Relaxed structures: I-42d CuAlSe2(101) on P41212 SiO2(100)

3 cells of CuAlSe2(101) on 3 of SiO2(100), with [11-1] along [001]; the film is strained by +1.3% and −2.5% in the plane and +0.9% along its normal. The learned potential PET-MAD placed the film on the substrate, for up to three pairs of terminations. DFT then relaxed up to 6 Å on each side of the interface, with the rest of the substrate held and the rest of the film rigid, and the same atoms of each slab alone.

The strained slab of I-42d CuAlSe2(101) alone (30 Al, 30 Cu and 60 Se atoms), relaxed in r2SCAN+rVV10:
120
Lattice="0 6.8552 0 -14.861 0 0 0 0 38.4" pbc="T T F"
Se -4.022 1.902 7.154
Se -8.975 4.187 7.154
Se -13.929 6.472 7.154
Cu -6.066 1.363 7.872
Cu -11.02 3.648 7.872
Cu -1.112 5.933 7.872
Cu -14.773 1.342 8.473
Cu -4.865 3.627 8.473
Cu -9.819 5.912 8.473
Se -8.066 0.818 8.782
Se -13.02 3.103 8.782
Se -3.113 5.388 8.782
Al -3.537 0.902 9.242
Al -8.49 3.187 9.242
Al -13.444 5.473 9.242
Se -1.526 2.003 10.027
Se -6.479 4.288 10.027
Se -11.433 6.573 10.027
Al -11.877 2.025 10.614
Al -1.97 4.31 10.614
Al -6.923 6.595 10.614
Se -4.922 0.874 11.231
Se -9.876 3.159 11.231
Se -14.83 5.444 11.231
Cu -0.481 0.85 11.852
Cu -5.435 3.135 11.852
Cu -10.389 5.42 11.852
Se -13.349 2.022 12.5
Se -3.442 4.307 12.5
Se -8.395 6.592 12.5
Cu -8.894 2.018 13.11
Cu -13.848 4.303 13.11
Cu -3.941 6.588 13.11
Se -1.948 0.906 13.763
Se -6.902 3.191 13.763
Se -11.856 5.476 13.763
Al -12.356 0.889 14.367
Al -2.449 3.174 14.367
Al -7.402 5.459 14.367
Se -10.378 2.061 15.006
Se -0.47 4.346 15.006
Se -5.424 6.631 15.006
Al -5.923 2.044 15.625
Al -10.877 4.329 15.625
Al -0.97 6.614 15.625
Se -13.833 0.911 16.25
Se -3.926 3.196 16.25
Se -8.88 5.481 16.25
Cu -9.381 0.901 16.866
Cu -14.335 3.186 16.866
Cu -4.427 5.471 16.866
Se -7.385 2.068 17.519
Se -12.338 4.353 17.519
Se -2.431 6.638 17.519
Cu -2.93 2.063 18.128
Cu -7.884 4.348 18.128
Cu -12.837 6.634 18.128
Se -10.845 0.952 18.782
Se -0.938 3.237 18.782
Se -5.891 5.522 18.782
Al -6.392 0.934 19.386
Al -11.345 3.219 19.386
Al -1.438 5.505 19.386
Se -4.413 2.107 20.025
Se -9.367 4.392 20.025
Se -14.321 6.677 20.025
Al -14.82 2.09 20.644
Al -4.913 4.375 20.644
Al -9.866 6.66 20.644
Se -7.869 0.956 21.269
Se -12.823 3.241 21.269
Se -2.916 5.527 21.269
Cu -3.417 0.947 21.885
Cu -8.37 3.232 21.885
Cu -13.324 5.517 21.885
Se -1.42 2.114 22.538
Se -6.374 4.399 22.538
Se -11.328 6.684 22.538
Cu -11.827 2.109 23.147
Cu -1.919 4.394 23.147
Cu -6.873 6.679 23.147
Se -4.881 0.998 23.8
Se -9.834 3.283 23.8
Se -14.788 5.568 23.8
Al -0.427 0.98 24.404
Al -5.381 3.265 24.404
Al -10.335 5.55 24.404
Se -13.31 2.152 25.043
Se -3.403 4.438 25.043
Se -8.357 6.723 25.043
Al -8.856 2.136 25.662
Al -13.809 4.421 25.662
Al -3.902 6.706 25.662
Se -1.911 1.003 26.271
Se -6.865 3.288 26.271
Se -11.818 5.573 26.271
Cu -12.256 1.001 26.923
Cu -2.349 3.286 26.923
Cu -7.302 5.571 26.923
Se -10.291 2.209 27.565
Se -0.384 4.494 27.565
Se -5.337 6.779 27.565
Cu -6.035 2.199 28.259
Cu -10.989 4.484 28.259
Cu -1.081 6.769 28.259
Se -13.861 1.064 28.699
Se -3.954 3.349 28.699
Se -8.907 5.634 28.699
Al -9.304 1.076 29.472
Al -14.258 3.361 29.472
Al -4.35 5.646 29.472
Al -2.436 2.124 30.006
Al -7.389 4.409 30.006
Al -12.343 6.694 30.006
Se -7.308 2.096 30.273
Se -12.262 4.381 30.273
Se -2.354 6.666 30.273
Se -10.82 1.01 31.252
Se -0.913 3.296 31.252
Se -5.866 5.581 31.252
